Relaxed structures from a DFT study of SiH3 adsorbed on β-Si3N4(0001) with 6.0 NH2 and 6.0 NH per nm²

They can include metastable forms and reference structures, such as a clean host or a free molecule. Learned potentials proposed many of the starting structures, and made any amorphous part.

A slab (H48N69Si46, net moment 1 μB), relaxed in r2SCAN+rVV10 with the first 60 atoms held:
163
Lattice="13.1581 0 0 -6.5791 11.3953 0 0 0 26" pbc="T T F"
H 10.907 0.976 5
H 6.859 1.361 5
H 1.971 1.461 5
H 4.328 4.775 5
H 0.28 5.159 5
H 8.55 5.26 5
H -2.251 8.573 5
H 6.859 8.957 5
H 1.971 9.058 5
H 4.546 1.866 5.36
H -0.657 2.727 5.36
H 9.268 3.005 5.359
H -2.033 5.664 5.36
H 5.922 6.525 5.36
H 2.689 6.803 5.359
H 4.546 9.463 5.36
H -0.657 10.323 5.36
H -3.89 10.602 5.359
N 8.772 0 6.197
Si 10.487 0.212 6.197
Si 7.731 1.379 6.197
Si 1.52 2.207 6.197
N -0.203 2.392 6.197
N 4.609 2.426 6.197
N 8.752 2.779 6.197
N 2.193 3.798 6.197
Si 3.908 4.011 6.197
Si 1.152 5.177 6.197
Si 8.099 6.006 6.197
N -1.97 6.225 6.197
N 6.376 6.191 6.197
N 2.173 6.577 6.197
N -4.386 7.597 6.197
Si -2.672 7.809 6.197
Si 7.731 8.975 6.197
Si 1.52 9.804 6.197
N -0.203 9.989 6.197
N 4.609 10.023 6.197
N -4.406 10.375 6.197
N 4.386 0 7.649
N 10.985 1.02 7.649
N 1.97 1.372 7.649
N 6.782 1.406 7.649
Si 5.059 1.591 7.649
Si -1.152 2.42 7.649
Si 9.251 3.586 7.649
N -2.193 3.799 7.649
N 4.406 4.818 7.649
N 0.203 5.205 7.649
N 8.549 5.171 7.649
Si -1.52 5.389 7.649
Si 5.427 6.218 7.649
Si 2.672 7.384 7.649
N 4.386 7.597 7.649
N -2.173 8.617 7.649
N 1.97 8.969 7.649
N 6.782 9.003 7.649
Si 5.059 9.188 7.649
Si -1.152 10.017 7.649
Si -3.908 11.183 7.649
N 8.773 0.002 9.129
Si 10.494 0.201 9.102
Si 7.739 1.391 9.101
Si 1.506 2.208 9.102
N -0.219 2.392 9.094
N 4.619 2.413 9.095
N 8.76 2.793 9.095
N 2.194 3.798 9.129
Si 3.915 3.999 9.105
Si 1.159 5.186 9.101
Si 8.083 6.006 9.103
N -1.961 6.211 9.096
N 6.358 6.189 9.097
N 2.18 6.59 9.095
N -4.386 7.596 9.131
Si -2.665 7.797 9.102
Si 7.739 8.987 9.102
Si 1.506 9.808 9.1
N -0.219 9.988 9.095
N 4.617 10.009 9.095
N -4.399 10.39 9.096
Si 2.666 7.405 10.548
N 4.386 -0.001 10.648
N 10.991 1.002 10.556
N 1.953 1.379 10.556
N 6.798 1.415 10.555
Si 5.078 1.585 10.554
Si -1.162 2.409 10.556
Si 9.247 3.602 10.556
N -2.192 3.799 10.65
N 4.408 4.798 10.563
N 0.217 5.216 10.556
N 8.53 5.174 10.557
Si -1.503 5.386 10.558
Si 5.413 6.202 10.56
N -2.168 8.599 10.557
N 1.956 8.979 10.553
N 6.795 9.015 10.556
Si 5.076 9.184 10.556
Si -1.164 10.005 10.556
Si -3.912 11.201 10.557
N 4.384 7.596 10.654
N -0.155 2.418 11.936
N 4.574 2.453 11.934
N 8.754 2.724 11.937
N 6.421 6.225 11.943
N -2.012 6.252 11.941
N 2.154 6.533 11.928
N -0.158 10.015 11.938
N 4.564 10.05 11.938
N -4.408 10.324 11.938
Si 10.479 0.229 12.02
Si 7.724 1.363 12.02
Si 1.54 2.208 12.023
Si 3.898 4.013 12.033
Si 1.141 5.157 12.021
Si 8.118 6.007 12.021
Si -2.68 7.824 12.021
Si 7.726 8.96 12.018
Si 1.536 9.809 12.015
N 8.775 -0.001 12.184
N 2.192 3.802 12.18
N -4.385 7.597 12.183
H 4.196 1.824 12.641
H 9.506 2.687 12.624
H -0.502 3.084 12.625
H -2.425 5.62 12.625
H 6.103 6.932 12.606
H 4.162 9.416 12.627
H -3.657 10.29 12.627
H -0.497 10.694 12.619
H 2.84 6.635 12.666
N 10.919 1.127 13.428
N 6.728 1.294 13.428
N 2.097 1.383 13.429
N 0.16 5.095 13.438
N 8.677 5.174 13.428
N -2.245 8.728 13.428
N 6.721 8.886 13.426
N 2.079 8.97 13.435
N 4.408 4.743 13.512
H 5.327 5.165 13.525
H 1.777 0.441 13.598
H 11.899 1.327 13.572
H 6.077 2.051 13.583
H 8.354 4.227 13.564
H -0.513 5.827 13.603
H 1.649 8.074 13.617
H -1.268 8.943 13.567
H 6.068 9.644 13.564
H 3.752 5.288 14.049
H 10.473 0.824 14.282
H 7.218 1.057 14.279
H 2.114 1.938 14.273
H 0.623 4.795 14.283
H 8.607 5.71 14.282
H -2.682 8.415 14.284
H 7.222 8.674 14.278
H 2.052 9.546 14.266
H 4.661 2.166 15.321
H 2.791 3.687 15.806
Si 4.144 3.224 16.219
H 5.082 4.361 16.381

A slab (H48N69Si46, net moment 1 μB), relaxed in r2SCAN+rVV10 with the first 60 atoms held:
163
Lattice="13.1581 0 0 -6.5791 11.3953 0 0 0 26" pbc="T T F"
H 10.907 0.976 5
H 6.859 1.361 5
H 1.971 1.461 5
H 4.328 4.775 5
H 0.28 5.159 5
H 8.55 5.26 5
H -2.251 8.573 5
H 6.859 8.957 5
H 1.971 9.058 5
H 4.546 1.866 5.36
H -0.657 2.727 5.36
H 9.268 3.005 5.359
H -2.033 5.664 5.36
H 5.922 6.525 5.36
H 2.689 6.803 5.359
H 4.546 9.463 5.36
H -0.657 10.323 5.36
H -3.89 10.602 5.359
N 8.772 0 6.197
Si 10.487 0.212 6.197
Si 7.731 1.379 6.197
Si 1.52 2.207 6.197
N -0.203 2.392 6.197
N 4.609 2.426 6.197
N 8.752 2.779 6.197
N 2.193 3.798 6.197
Si 3.908 4.011 6.197
Si 1.152 5.177 6.197
Si 8.099 6.006 6.197
N -1.97 6.225 6.197
N 6.376 6.191 6.197
N 2.173 6.577 6.197
N -4.386 7.597 6.197
Si -2.672 7.809 6.197
Si 7.731 8.975 6.197
Si 1.52 9.804 6.197
N -0.203 9.989 6.197
N 4.609 10.023 6.197
N -4.406 10.375 6.197
N 4.386 0 7.649
N 10.985 1.02 7.649
N 1.97 1.372 7.649
N 6.782 1.406 7.649
Si 5.059 1.591 7.649
Si -1.152 2.42 7.649
Si 9.251 3.586 7.649
N -2.193 3.799 7.649
N 4.406 4.818 7.649
N 0.203 5.205 7.649
N 8.549 5.171 7.649
Si -1.52 5.389 7.649
Si 5.427 6.218 7.649
Si 2.672 7.384 7.649
N 4.386 7.597 7.649
N -2.173 8.617 7.649
N 1.97 8.969 7.649
N 6.782 9.003 7.649
Si 5.059 9.188 7.649
Si -1.152 10.017 7.649
Si -3.908 11.183 7.649
N 8.773 0.001 9.129
Si 10.494 0.201 9.102
Si 7.739 1.391 9.101
Si 1.506 2.208 9.102
N -0.219 2.392 9.094
N 4.619 2.413 9.095
N 8.76 2.793 9.095
N 2.194 3.798 9.129
Si 3.915 3.999 9.105
Si 1.159 5.186 9.101
Si 8.084 6.006 9.103
N -1.961 6.211 9.096
N 6.358 6.189 9.097
N 2.18 6.59 9.094
N -4.386 7.596 9.131
Si -2.665 7.797 9.102
Si 7.739 8.987 9.102
Si 1.506 9.808 9.1
N -0.219 9.988 9.095
N 4.617 10.009 9.096
N -4.399 10.39 9.096
Si 2.666 7.405 10.548
N 4.386 -0.001 10.648
N 10.991 1.002 10.556
N 1.953 1.379 10.556
N 6.798 1.415 10.555
Si 5.078 1.586 10.555
Si -1.162 2.409 10.556
Si 9.247 3.602 10.556
N -2.192 3.799 10.649
N 4.408 4.798 10.563
N 0.217 5.216 10.557
N 8.53 5.174 10.557
Si -1.503 5.386 10.558
Si 5.413 6.202 10.56
N -2.168 8.599 10.557
N 1.956 8.979 10.553
N 6.795 9.015 10.556
Si 5.076 9.184 10.556
Si -1.164 10.005 10.556
Si -3.912 11.201 10.558
N 4.385 7.596 10.654
N -0.155 2.418 11.936
N 4.574 2.454 11.934
N 8.755 2.724 11.936
N 6.421 6.225 11.943
N -2.012 6.252 11.941
N 2.155 6.532 11.929
N -0.158 10.015 11.938
N 4.564 10.05 11.938
N -4.408 10.325 11.938
Si 10.479 0.229 12.02
Si 7.725 1.363 12.02
Si 1.54 2.208 12.023
Si 3.897 4.014 12.033
Si 1.141 5.157 12.021
Si 8.118 6.006 12.021
Si -2.68 7.824 12.021
Si 7.726 8.96 12.018
Si 1.536 9.808 12.015
N 8.775 -0.001 12.184
N 2.192 3.801 12.18
N -4.385 7.596 12.183
H 4.198 1.826 12.642
H 9.506 2.687 12.624
H -0.502 3.083 12.625
H -2.425 5.619 12.625
H 6.104 6.933 12.606
H 4.161 9.416 12.626
H -3.658 10.29 12.627
H -0.497 10.693 12.62
H 2.848 6.625 12.661
N 10.919 1.128 13.428
N 6.728 1.295 13.428
N 2.097 1.383 13.43
N 0.159 5.094 13.437
N 8.677 5.173 13.428
N -2.245 8.728 13.428
N 6.721 8.885 13.426
N 2.081 8.97 13.435
N 4.405 4.75 13.509
H 5.321 5.175 13.527
H 1.777 0.442 13.599
H 11.899 1.327 13.571
H 6.079 2.054 13.583
H 8.353 4.227 13.565
H -0.514 5.827 13.603
H 1.657 8.071 13.613
H -1.268 8.941 13.567
H 6.067 9.643 13.564
H 3.744 5.277 14.058
H 10.474 0.822 14.282
H 7.218 1.057 14.279
H 2.116 1.939 14.273
H 0.622 4.796 14.283
H 8.608 5.71 14.282
H -2.683 8.415 14.284
H 7.221 8.673 14.278
H 2.051 9.545 14.267
H 4.661 2.163 15.323
H 2.821 3.706 15.839
Si 4.176 3.231 16.228
H 5.131 4.358 16.366

A slab (H48N69Si46, net moment 1 μB), relaxed in r2SCAN+rVV10 with the first 60 atoms held:
163
Lattice="13.1581 0 0 -6.5791 11.3953 0 0 0 26" pbc="T T F"
H 10.907 0.976 5
H 6.859 1.361 5
H 1.971 1.461 5
H 4.328 4.775 5
H 0.28 5.159 5
H 8.55 5.26 5
H -2.251 8.573 5
H 6.859 8.957 5
H 1.971 9.058 5
H 4.546 1.866 5.36
H -0.657 2.727 5.36
H 9.268 3.005 5.359
H -2.033 5.664 5.36
H 5.922 6.525 5.36
H 2.689 6.803 5.359
H 4.546 9.463 5.36
H -0.657 10.323 5.36
H -3.89 10.602 5.359
N 8.772 0 6.197
Si 10.487 0.212 6.197
Si 7.731 1.379 6.197
Si 1.52 2.207 6.197
N -0.203 2.392 6.197
N 4.609 2.426 6.197
N 8.752 2.779 6.197
N 2.193 3.798 6.197
Si 3.908 4.011 6.197
Si 1.152 5.177 6.197
Si 8.099 6.006 6.197
N -1.97 6.225 6.197
N 6.376 6.191 6.197
N 2.173 6.577 6.197
N -4.386 7.597 6.197
Si -2.672 7.809 6.197
Si 7.731 8.975 6.197
Si 1.52 9.804 6.197
N -0.203 9.989 6.197
N 4.609 10.023 6.197
N -4.406 10.375 6.197
N 4.386 0 7.649
N 10.985 1.02 7.649
N 1.97 1.372 7.649
N 6.782 1.406 7.649
Si 5.059 1.591 7.649
Si -1.152 2.42 7.649
Si 9.251 3.586 7.649
N -2.193 3.799 7.649
N 4.406 4.818 7.649
N 0.203 5.205 7.649
N 8.549 5.171 7.649
Si -1.52 5.389 7.649
Si 5.427 6.218 7.649
Si 2.672 7.384 7.649
N 4.386 7.597 7.649
N -2.173 8.617 7.649
N 1.97 8.969 7.649
N 6.782 9.003 7.649
Si 5.059 9.188 7.649
Si -1.152 10.017 7.649
Si -3.908 11.183 7.649
N 8.772 0 9.131
Si 10.493 0.2 9.102
Si 7.738 1.39 9.102
Si 1.506 2.208 9.102
N -0.219 2.391 9.094
N 4.617 2.413 9.096
N 8.759 2.792 9.094
N 2.193 3.798 9.131
Si 3.914 3.999 9.103
Si 1.159 5.189 9.102
Si 8.084 6.006 9.102
N -1.962 6.212 9.094
N 6.359 6.19 9.095
N 2.181 6.591 9.095
N -4.386 7.597 9.131
Si -2.665 7.797 9.101
Si 7.738 8.987 9.103
Si 1.506 9.805 9.102
N -0.22 9.989 9.096
N 4.618 10.01 9.095
N -4.398 10.389 9.096
N 10.99 1.001 10.556
N 1.951 1.377 10.557
N 6.795 1.421 10.557
Si 5.075 1.588 10.558
Si -1.165 2.407 10.553
Si 9.246 3.603 10.554
N 10.964 3.797 10.642
N 4.411 4.8 10.558
N 0.216 5.219 10.556
N 8.529 5.174 10.556
Si -1.504 5.382 10.552
Si 5.415 6.207 10.557
Si 2.667 7.401 10.557
N 4.386 7.597 10.649
N -2.168 8.599 10.558
N 1.951 8.974 10.558
N 6.796 9.017 10.559
Si 5.076 9.184 10.557
Si -1.163 10.006 10.558
Si -3.912 11.199 10.558
N 4.386 0 10.651
N -0.161 2.425 11.934
N 4.559 2.451 11.94
N 8.758 2.726 11.935
N -2.023 6.242 11.933
N 6.421 6.219 11.939
N 2.174 6.525 11.939
N -0.16 10.016 11.941
N 4.562 10.049 11.939
N -4.402 10.32 11.94
Si 10.477 0.227 12.02
Si 7.727 1.365 12.018
Si 1.532 2.214 12.016
Si 3.896 4.026 12.021
Si 1.143 5.163 12.019
Si 8.115 6.006 12.02
Si -2.682 7.815 12.014
Si 7.724 8.959 12.023
Si 1.537 9.806 12.021
N 8.772 0 12.183
N 2.192 3.8 12.182
N -4.386 7.595 12.183
H 4.15 1.819 12.627
H 9.514 2.681 12.618
H -0.502 3.101 12.617
H -2.442 5.609 12.614
H 2.93 6.48 12.621
H 6.082 6.896 12.623
H 4.148 9.416 12.623
H -3.661 10.296 12.639
H -0.502 10.687 12.628
N 10.917 1.13 13.426
N 6.732 1.306 13.428
N 2.069 1.379 13.432
N 4.335 4.927 13.429
N 0.141 5.092 13.426
N 8.676 5.175 13.428
N -2.213 8.678 13.445
N 6.725 8.889 13.431
N 2.096 8.975 13.429
H -1.221 8.86 13.539
H 1.722 0.439 13.559
H 11.896 1.336 13.56
H 6.067 2.054 13.567
H 8.366 4.223 13.56
H 5.314 5.134 13.563
H -0.531 5.835 13.557
H 1.788 8.023 13.564
H 6.058 9.636 13.563
H 10.486 0.81 14.282
H 7.219 1.078 14.282
H 1.972 1.919 14.282
H 3.904 4.603 14.284
H 0.635 4.883 14.282
H 8.603 5.709 14.283
H -2.574 8.245 14.286
H 7.229 8.692 14.284
H 2.037 9.509 14.285
H 4.621 0.102 14.656
H -4.093 10.408 15.287
Si -2.765 10.894 15.738
H -2.032 9.801 16.431
